Relaxed structures from a DFT study of randomly placed B atoms on Si sites in MoSi2 (I4/mmm); 3.2 per 100 lattice sites, or 5% of the Si sites

They can include metastable forms, forms that only their symmetry keeps from distorting, and reference structures, such as a clean host or a free molecule. Many lattices were held, and may come from another functional. Learned potentials proposed many of the starting structures, and made any amorphous part.

A periodic cell (6 B, 63 Mo and 120 Si atoms), relaxed in PBEsol with the lattice free:
189
Lattice="-11.0937 4.7569 3.908 6.3379 9.513 7.8129 1.5857 7.9278 -11.7208" pbc="T T T"
Si 1.584 7.933 -9.109
Si -4.751 11.105 -9.108
Si -1.589 11.109 -9.105
Si 1.597 11.112 -9.103
Mo -0.002 6.347 -7.808
Mo -3.169 9.516 -7.826
Mo -0.001 9.52 -7.812
Mo -6.333 12.681 -7.814
Mo -3.17 12.686 -7.81
Si 1.584 7.936 -6.525
Si -1.649 7.991 -6.48
Si -4.693 11.038 -6.484
Si -1.644 11.044 -6.485
Si -7.921 11.099 -6.526
Si 1.595 11.115 -6.522
Si 3.24 15.801 -5.251
Si 6.268 15.798 -5.251
Si -3.169 6.344 -5.191
Si -0.015 6.351 -5.2
Si -6.333 9.509 -5.198
Si -0.006 9.514 -5.199
Si 3.175 9.523 -5.203
Si -6.325 12.682 -5.204
Si -3.169 12.689 -5.201
Si -0.007 12.682 -5.205
Si 3.234 12.751 -5.241
B -3.17 9.506 -5.064
Mo -1.587 4.755 -3.902
Mo 1.584 4.754 -3.907
Mo -4.738 7.94 -3.917
Mo -1.605 7.941 -3.918
Mo 1.586 7.927 -3.906
Mo -7.92 11.099 -3.905
Mo -4.737 11.083 -3.921
Mo -1.603 11.083 -3.921
Mo 1.587 11.103 -3.911
Mo -7.915 14.277 -3.912
Mo -4.753 14.277 -3.911
Mo -1.591 14.277 -3.908
Mo 1.585 14.272 -3.914
Mo 4.753 14.273 -3.893
Si -3.171 9.506 -2.664
Si -0.011 3.157 -2.619
Si -3.232 6.282 -2.579
Si -0.01 6.346 -2.616
Si -9.512 9.506 -2.609
Si -6.334 9.502 -2.617
Si 0 9.513 -2.618
Si 3.172 9.514 -2.609
Si -6.33 12.684 -2.62
Si -3.169 12.686 -2.619
Si -0.008 12.685 -2.622
Si 3.169 12.681 -2.622
Si -6.334 15.87 -2.627
Si -3.179 15.876 -2.623
Si -0.002 15.863 -2.621
Si 3.162 15.864 -2.628
Si 6.339 15.859 -2.624
Si -1.587 4.759 -1.292
Si 1.59 4.757 -1.288
Si -7.914 7.904 -1.293
Si -4.752 7.924 -1.297
Si -1.599 7.924 -1.297
Si 1.59 7.919 -1.277
Si -7.923 11.096 -1.291
Si -4.747 11.092 -1.295
Si -1.588 11.091 -1.293
Si 1.583 11.099 -1.284
Si 4.763 11.092 -1.278
Si -4.752 14.281 -1.292
Si -1.581 14.275 -1.288
Si 1.586 14.268 -1.29
Si 4.751 14.269 -1.294
Si -1.591 17.449 -1.295
Si 1.583 17.442 -1.289
Si 4.754 17.441 -1.287
Si -4.817 17.511 -1.339
B -4.767 4.754 -1.172
Mo -3.185 3.188 -0.018
Mo 0.001 3.173 -0.001
Mo -6.325 6.321 -0.018
Mo -3.188 6.328 -0.014
Mo 0.002 6.346 0.002
Mo -6.337 9.512 -0.001
Mo -3.172 9.512 0.009
Mo 0.001 9.509 0.005
Mo 3.172 9.508 -0.01
Mo -6.336 12.682 0.001
Mo -3.171 12.681 0
Mo 0.001 12.678 0.003
Mo 3.17 12.678 0.004
Mo 6.335 12.675 0.005
Mo -6.337 15.857 -0.001
Mo -3.173 15.859 0.001
Mo 0.002 15.859 0.004
Mo 3.168 15.858 0.003
Mo -3.174 19.029 -0.001
Mo 0.003 19.028 0.001
Si -4.759 4.753 1.237
Si -1.593 1.592 1.286
Si -7.924 4.749 1.275
Si -1.59 4.761 1.291
Si 1.598 4.771 1.297
Si -7.913 7.924 1.294
Si -4.764 7.926 1.293
Si -1.586 7.924 1.293
Si 1.666 7.976 1.346
Si 1.646 11.033 1.333
Si 4.701 11.017 1.341
Si -7.917 11.093 1.302
Si -4.754 11.099 1.309
Si -1.583 11.102 1.304
Si -4.749 14.264 1.301
Si -1.59 14.264 1.3
Si 1.584 14.266 1.299
Si 4.75 14.265 1.293
Si -4.754 17.438 1.287
Si -1.583 17.44 1.292
Si 1.644 17.499 1.332
Si -9.503 6.338 2.616
Si -6.335 6.337 2.613
Si -3.182 6.343 2.615
Si 3.227 6.299 2.618
Si 0.02 6.354 2.616
Si -3.176 9.527 2.631
Si 0.008 9.511 2.622
Si -6.332 12.677 2.638
Si 0.006 12.671 2.625
Si 3.172 12.67 2.621
Si 6.324 12.66 2.613
Si -3.169 15.846 2.625
Si 0.004 15.856 2.625
Si -3.176 19.021 2.622
Si -6.331 9.525 2.675
Si -3.174 12.674 2.682
B 3.181 9.493 2.754
Mo -1.588 4.761 3.907
Mo 1.606 4.78 3.916
Mo -7.906 7.944 3.919
Mo -4.772 7.948 3.92
Mo -1.587 7.931 3.905
Mo 1.621 7.923 3.902
Mo 4.717 7.926 3.901
Mo -7.906 11.084 3.926
Mo -4.761 11.105 3.945
Mo -1.594 11.116 3.926
Mo 1.601 11.08 3.893
Mo 4.736 11.076 3.891
Mo -4.742 14.248 3.929
Mo -1.596 14.25 3.924
Mo 1.585 14.265 3.899
Mo -1.581 17.434 3.912
B 3.175 6.359 5.038
B -6.341 9.534 5.075
Si 3.168 9.511 5.145
B -3.171 12.685 5.082
Si -6.338 6.346 5.199
Si -9.498 6.35 5.2
Si -3.184 6.354 5.205
Si 0.01 6.352 5.194
Si -3.177 9.531 5.206
Si 0.01 9.515 5.199
Si -6.398 12.73 5.248
Si 0.059 12.731 5.233
Si 3.113 12.731 5.231
Si -3.172 15.839 5.204
Si 0.053 15.78 5.24
Si -1.587 7.939 6.518
Si -7.856 8.006 6.482
Si -4.828 8.017 6.481
Si -4.777 11.112 6.463
Si 1.584 11.091 6.512
Si 4.736 11.093 6.509
Si -1.644 11.171 6.473
Si -4.711 14.196 6.487
Si -1.643 14.202 6.478
Mo -6.353 9.543 7.835
Mo -3.174 9.52 7.807
Mo 0 9.515 7.805
Mo 3.168 9.514 7.812
Mo 6.334 9.513 7.809
Mo -3.178 12.679 7.815
Mo 0.016 12.699 7.79
Mo -3.172 15.849 7.815
Si -4.767 11.108 9.088
Si -1.578 11.1 9.085
Si 1.581 11.101 9.098
Si -4.777 14.255 9.094
Si -3.177 12.683 10.417

A periodic cell (6 B, 63 Mo and 120 Si atoms), relaxed in PBEsol with the lattice free:
189
Lattice="-11.0923 4.7576 3.9075 6.3379 9.5141 7.8141 -1.5846 7.9279 -11.7204" pbc="T T T"
Si -1.576 7.933 -9.109
Si -4.777 11.092 -9.111
Si -1.58 11.107 -9.105
Mo -6.362 9.502 -7.831
Mo -3.171 9.513 -7.811
Mo 0.005 9.52 -7.811
Mo -9.505 12.688 -7.798
Si -4.767 7.931 -6.528
Si -1.574 7.927 -6.518
Si -11.084 11.096 -6.534
Si -7.919 11.101 -6.533
Si -4.764 11.104 -6.527
Si -1.584 11.112 -6.523
Si -3.166 6.34 -5.192
Si -9.499 9.511 -5.203
Si -6.347 9.512 -5.205
Si -3.167 9.508 -5.196
Si 0.002 9.515 -5.194
Si -9.502 12.697 -5.203
Si -6.326 12.714 -5.201
Si -3.176 12.702 -5.201
Si -0.012 12.707 -5.202
Si -0.01 15.862 -5.193
Si 3.179 15.858 -5.2
Si 0.003 6.34 -5.142
B -3.183 15.878 -5.061
Mo -1.566 4.769 -3.889
Mo -7.925 7.927 -3.899
Mo -4.759 7.923 -3.906
Mo -1.569 7.911 -3.891
Mo -11.088 11.098 -3.906
Mo -7.92 11.103 -3.904
Mo -4.754 11.099 -3.906
Mo -1.587 11.101 -3.906
Mo 1.583 11.103 -3.904
Mo -7.921 14.279 -3.904
Mo -4.737 14.302 -3.919
Mo -1.605 14.294 -3.917
Mo 1.578 14.28 -3.902
Mo 1.577 17.445 -3.901
B 0.003 6.338 -2.733
Si 0.016 3.157 -2.608
Si -6.359 6.322 -2.601
Si -3.168 6.335 -2.61
Si -9.51 9.518 -2.605
Si -6.34 9.511 -2.61
Si -3.162 9.499 -2.609
Si 0.001 9.507 -2.61
Si -9.51 12.686 -2.61
Si -6.329 12.702 -2.618
Si -3.175 12.703 -2.621
Si -0.011 12.702 -2.618
Si 3.172 12.692 -2.616
Si -9.504 15.87 -2.624
Si -6.326 15.868 -2.628
Si -3.125 15.915 -2.625
Si -0.083 15.934 -2.581
Si 3.165 15.862 -2.617
Si -3.112 18.967 -2.589
Si -0.09 18.975 -2.579
Si -4.764 4.747 -1.283
Si -1.527 4.805 -1.326
Si -11.082 7.915 -1.278
Si -7.929 7.921 -1.277
Si -4.761 7.914 -1.284
Si -1.526 7.865 -1.326
Si 1.533 7.859 -1.323
Si -7.923 11.102 -1.283
Si -4.752 11.099 -1.289
Si -1.589 11.093 -1.29
Si 1.582 11.096 -1.29
Si -7.925 14.273 -1.287
Si -4.739 14.292 -1.299
Si -1.595 14.286 -1.298
Si 1.569 14.286 -1.295
Si -4.741 17.448 -1.3
Si 1.572 17.448 -1.296
Si -7.921 17.456 -1.298
B -1.591 17.456 -1.166
Mo -3.175 3.168 -0.001
Mo 0.006 3.169 -0.004
Mo -9.487 6.322 0.016
Mo -6.365 6.32 0.016
Mo -3.174 6.339 -0.002
Mo 0.001 6.339 0.008
Mo -9.521 9.529 0.02
Mo -6.34 9.513 0
Mo -3.171 9.506 0.001
Mo 0 9.511 0
Mo 3.17 9.505 -0.001
Mo -9.521 12.668 0.021
Mo -6.334 12.686 0.004
Mo -3.171 12.685 -0.001
Mo -0.005 12.688 0.002
Mo 3.17 12.686 0.004
Mo -6.335 15.857 0.006
Mo -3.154 15.874 -0.01
Mo -0.022 15.873 -0.013
Mo 3.168 15.858 0.005
Mo -6.33 19.032 0.002
Mo -3.15 19.014 -0.017
B -7.931 4.735 1.152
Si -1.589 17.445 1.241
Si -1.588 1.59 1.288
Si -4.765 4.75 1.294
Si -1.589 4.751 1.286
Si 1.592 4.756 1.286
Si -7.926 7.935 1.307
Si -4.774 7.917 1.303
Si -1.59 7.925 1.293
Si 1.595 7.915 1.293
Si -7.917 11.092 1.306
Si -4.75 11.091 1.309
Si -1.594 11.096 1.301
Si 1.585 11.092 1.296
Si -7.929 14.258 1.3
Si -4.74 14.269 1.298
Si -1.597 14.267 1.296
Si 1.575 14.275 1.292
Si 4.763 14.271 1.302
Si -4.746 17.445 1.287
Si -6.403 3.234 2.574
Si -9.44 6.291 2.581
Si -6.399 6.291 2.583
Si -3.184 6.345 2.627
Si 0.004 6.341 2.618
Si -3.18 9.513 2.634
Si -0.004 9.514 2.63
Si 3.175 9.5 2.619
Si -9.558 9.564 2.585
Si -6.33 12.672 2.632
Si -0.011 12.678 2.625
Si 3.173 12.681 2.624
Si -6.332 15.846 2.622
Si -3.162 15.855 2.618
Si -0.017 15.853 2.617
Si -6.336 19.03 2.616
Si -6.333 9.515 2.677
Si -3.176 12.671 2.676
Mo -11.085 4.758 3.907
Mo -4.756 4.763 3.908
Mo -1.591 4.76 3.91
Mo 1.583 4.764 3.908
Mo -7.909 7.95 3.919
Mo -4.774 7.944 3.923
Mo -1.591 7.93 3.893
Mo 1.583 7.927 3.909
Mo -7.904 11.083 3.922
Mo -4.747 11.093 3.944
Mo -1.606 11.112 3.927
Mo 1.579 11.098 3.91
Mo 4.761 11.093 3.907
Mo -4.733 14.25 3.925
Mo -1.603 14.251 3.922
Mo 1.58 14.27 3.908
Mo -4.75 17.438 3.913
B -6.329 9.509 5.071
B -3.168 12.667 5.077
Si -9.494 6.363 5.194
Si -6.334 6.359 5.193
Si -3.124 6.424 5.244
Si -0.064 6.41 5.236
Si 3.166 6.352 5.19
Si -3.118 9.458 5.241
Si -0.079 9.459 5.249
Si 3.162 9.511 5.2
Si -6.325 12.67 5.207
Si -0.017 12.677 5.21
Si 3.179 12.683 5.207
Si -6.326 15.835 5.208
Si -3.163 15.839 5.212
Si -7.856 8.005 6.482
Si -4.809 8.006 6.481
Si -7.854 11.041 6.485
Si -4.724 11.097 6.467
Si 1.558 11.096 6.53
Si 4.758 11.099 6.523
Si -1.658 11.16 6.492
Si -4.674 14.186 6.49
Si -1.636 14.212 6.535
Mo -6.327 9.526 7.824
Mo -3.149 9.5 7.798
Mo -0.027 9.505 7.783
Mo -6.331 12.684 7.812
Mo -3.148 12.691 7.843
Mo -0.024 12.699 7.83
Si -4.725 11.107 9.095
Si -4.743 14.265 9.101
Si -3.088 12.74 10.377

A periodic cell (6 B, 63 Mo and 120 Si atoms), relaxed in PBEsol with the lattice free:
189
Lattice="-4.7593 -4.752 11.7193 -9.5136 9.5101 0.0046 -6.339 -9.5103 -7.8127" pbc="T T T"
Mo -15.847 -0.002 -7.805
Si -7.923 -7.918 -6.518
Si -11.159 -4.697 -6.481
Si -14.199 -1.639 -6.481
Si -9.522 -6.327 -5.198
Si -9.509 -3.168 -5.191
Si -15.841 -0.006 -5.194
Si -12.677 0.008 -5.197
Si -6.341 -6.341 -5.148
B -12.689 -3.177 -5.072
Mo -7.909 -7.907 -3.892
Mo -7.911 -4.77 -3.891
Mo -4.772 -4.773 -3.893
Mo -14.254 -4.742 -3.917
Mo -11.114 -4.739 -3.918
Mo -17.436 -1.583 -3.903
Mo -14.25 -1.598 -3.92
Mo -11.112 -1.599 -3.919
Mo -7.912 -1.57 -3.893
Mo -14.283 1.601 -3.888
Mo -11.094 1.587 -3.902
B -6.342 -6.342 -2.741
Si -12.686 -3.172 -2.661
B -6.345 0.012 -2.745
Si -9.499 -9.497 -2.607
Si -12.704 -6.346 -2.609
Si -9.515 -6.333 -2.615
Si -15.845 -3.178 -2.608
Si -9.499 -3.169 -2.61
Si -6.343 -3.17 -2.611
Si -3.192 -3.172 -2.605
Si -15.846 -0.003 -2.612
Si -12.689 0.006 -2.61
Si -9.51 -0.002 -2.616
Si -12.684 3.168 -2.607
Si -9.49 3.165 -2.61
Si -11.103 -7.921 -1.287
Si -7.864 -7.865 -1.332
Si -14.276 -4.768 -1.29
Si -7.869 -4.808 -1.329
Si -4.815 -4.811 -1.329
Si -11.105 -4.747 -1.296
Si -17.437 -1.577 -1.28
Si -14.259 -1.585 -1.285
Si -11.101 -1.59 -1.295
Si -1.588 -1.586 -1.292
Si -7.869 -1.529 -1.33
Si -4.819 -1.529 -1.329
Si -7.865 1.529 -1.331
Si -4.822 1.533 -1.332
Si -14.325 1.64 -1.324
Si -11.093 1.585 -1.283
Si -11.096 4.754 -1.287
Si -7.918 4.756 -1.286
Mo -9.505 -9.507 0.001
Mo -12.695 -6.338 0.001
Mo -9.511 -6.338 -0.004
Mo -6.34 -6.341 0.01
Mo -19.022 -3.167 0.009
Mo -15.853 -3.168 -0.007
Mo -12.688 -3.169 0.007
Mo -9.506 -3.169 -0.005
Mo -6.342 -3.17 -0.003
Mo -3.178 -3.171 -0.005
Mo -15.852 0 0.003
Mo -12.688 0 0.004
Mo -9.509 -0.002 -0.006
Mo -6.342 0.001 0.012
Mo -3.174 0.002 -0.001
Mo -12.684 3.168 0.005
Mo -9.504 3.17 0.004
Mo -6.344 3.171 0.001
Mo -3.182 3.173 0
Mo -9.508 6.343 0.004
Si -11.096 -11.09 1.29
Si -14.285 -7.917 1.276
Si -11.105 -7.923 1.29
Si -7.926 -7.932 1.284
Si -11.106 -4.753 1.287
Si -7.929 -4.75 1.283
Si -4.751 -4.756 1.287
Si -17.377 -4.699 1.333
Si -14.337 -4.698 1.332
Si -17.376 -1.644 1.336
Si -14.325 -1.643 1.336
Si -11.097 -1.579 1.293
Si -7.935 -1.583 1.287
Si -4.756 -1.587 1.283
Si -1.584 -1.589 1.287
Si -14.262 1.576 1.292
Si -11.088 1.577 1.311
Si -7.937 1.586 1.29
Si -4.76 1.595 1.285
Si -11.091 4.75 1.292
Si -7.867 4.812 1.334
Si -12.697 -9.507 2.613
Si -9.502 -9.518 2.61
Si -15.86 -6.337 2.62
Si -12.706 -6.327 2.611
Si -9.514 -6.339 2.613
Si -6.336 -6.341 2.612
Si -19.018 -3.17 2.62
Si -12.687 -3.165 2.621
Si -9.515 -3.163 2.616
Si -6.341 -3.169 2.62
Si -3.169 -3.176 2.613
Si -15.847 -0.002 2.621
Si -12.685 -0.011 2.632
Si -6.35 0.001 2.614
Si -3.168 0.009 2.617
Si -12.67 3.157 2.636
Si -9.5 3.174 2.631
Si -6.352 3.168 2.62
Si -9.506 6.337 2.618
Si -9.513 0.001 2.672
B -15.842 -3.166 2.756
Mo -11.098 -11.092 3.905
Mo -14.274 -7.921 3.913
Mo -11.101 -7.924 3.909
Mo -7.929 -7.926 3.913
Mo -11.102 -4.754 3.905
Mo -7.931 -4.755 3.909
Mo -4.752 -4.758 3.912
Mo -17.423 -4.734 3.9
Mo -14.29 -4.738 3.898
Mo -17.423 -1.597 3.9
Mo -14.28 -1.597 3.9
Mo -11.083 -1.573 3.926
Mo -7.944 -1.573 3.921
Mo -4.755 -1.582 3.908
Mo -14.265 1.583 3.919
Mo -11.074 1.562 3.932
Mo -7.942 1.569 3.925
Mo -4.758 1.588 3.909
Mo -11.095 4.752 3.914
B -9.5 -0.015 5.092
Si -12.692 -9.515 5.202
Si -9.516 -9.52 5.202
Si -15.914 -6.392 5.238
Si -12.694 -6.326 5.202
Si -9.524 -6.334 5.207
Si -6.337 -6.34 5.202
Si -19.026 -3.168 5.203
Si -15.85 -3.17 5.154
Si -12.673 -3.157 5.207
Si -9.525 -3.17 5.207
Si -6.354 -3.158 5.206
Si -3.167 -3.175 5.2
Si -15.845 -0.005 5.204
Si -6.351 0.002 5.202
Si -12.603 0.062 5.248
Si -9.577 3.094 5.248
Si -12.604 3.095 5.251
Si -11.104 -7.923 6.528
Si -7.94 -7.925 6.529
Si -14.28 -4.752 6.518
Si -4.744 -4.764 6.52
Si -7.935 -4.745 6.527
Si -17.436 -1.588 6.524
Si -14.249 -1.581 6.519
Si -4.761 -1.581 6.523
Si -11.04 -1.506 6.479
Si -8.012 -1.514 6.48
Si -8.012 1.527 6.477
Si -14.26 1.59 6.528
Si -11.097 4.752 6.532
Si -11.106 -4.746 6.572
B -11.113 1.61 6.639
Mo -9.534 -6.322 7.827
Mo -6.348 -6.338 7.816
Mo -12.666 -3.18 7.826
Mo -9.536 -3.18 7.824
Mo -6.351 -3.164 7.81
Mo -15.857 0.003 7.818
Mo -12.672 0.019 7.8
Mo -9.542 0.026 7.788
Mo -6.354 0.001 7.811
Mo -12.668 3.165 7.809
Mo -9.533 3.162 7.802
Si -4.753 -4.752 9.103
Si -7.94 -4.748 9.105
Si -11.104 -1.576 9.09
Si -7.959 -1.58 9.092
Si -14.26 1.589 9.108
Si -11.099 1.593 9.059
Si -6.355 -3.162 10.427
Si -9.525 0.005 10.42
Si -12.668 3.181 10.432
Mo -11.101 1.591 11.718
